Relaxed crystal structures

CoAs2 (Fm-3m), relaxed in r2SCAN:
{"group": "Fm-3m", "cell": {"a": 5.73}, "sites": [["Co", "4a", 0, 0, 0], ["As", "8c", 0.25, 0.25, 0.25]]}

Mo3CoGe8 (C2/m), relaxed in r2SCAN:
{"group": "C2/m", "cell": {"a": 9.324, "b": 9.357, "c": 4.72, "beta": 119.5}, "sites": [["Co", "2a", 0, 0, 0], ["Mo", "2b", 0, 0.5, 0], ["Mo", "4e", 0.25, 0.25, 0], ["Ge", "4i", 0.1671, 0, 0.6854], ["Ge", "4i", 0.671, 0, 0.6743], ["Ge", "8j", 0.4187, 0.2514, 0.6763]]}

WCo3Ge4 (R3), relaxed in r2SCAN:
{"group": "R3", "cell": {"a": 6.708, "c": 8.236}, "sites": [["W", "3a", 0, 0, 0.136], ["Co", "9b", 0.0771, 0.6542, 0.291], ["Ge", "3a", 0, 0, 0.8333], ["Ge", "9b", 0.2651, 0.0396, 0.3896]]}

Co2NiGe7 (I4/mmm), relaxed in r2SCAN:
{"group": "I4/mmm", "cell": {"a": 8.383, "c": 8.392}, "sites": [["Ni", "4e", 0, 0, 0.3418], ["Co", "8i", 0.3413, 0, 0], ["Ge", "4d", 0, 0.5, 0.25], ["Ge", "8j", 0.2442, 0.5, 0], ["Ge", "16m", 0.166, 0.166, 0.1623]]}

LiCoGe2 (Fm-3m), relaxed in r2SCAN:
{"group": "Fm-3m", "cell": {"a": 5.872}, "sites": [["Co", "4a", 0, 0, 0], ["Li", "4b", 0.5, 0.5, 0.5], ["Ge", "8c", 0.25, 0.25, 0.25]]}

CoCuGe2 (P21), relaxed in r2SCAN:
{"group": "P2_1", "cell": {"a": 4.922, "b": 4.662, "c": 4.695, "beta": 98.17}, "sites": [["Co", "2a", 0.1402, 0.136, 0.9097], ["Cu", "2a", 0.3142, 0.8699, 0.4324], ["Ge", "2a", 0.8336, 0.8551, 0.5786], ["Ge", "2a", 0.6595, 0.15, 0.0627]]}
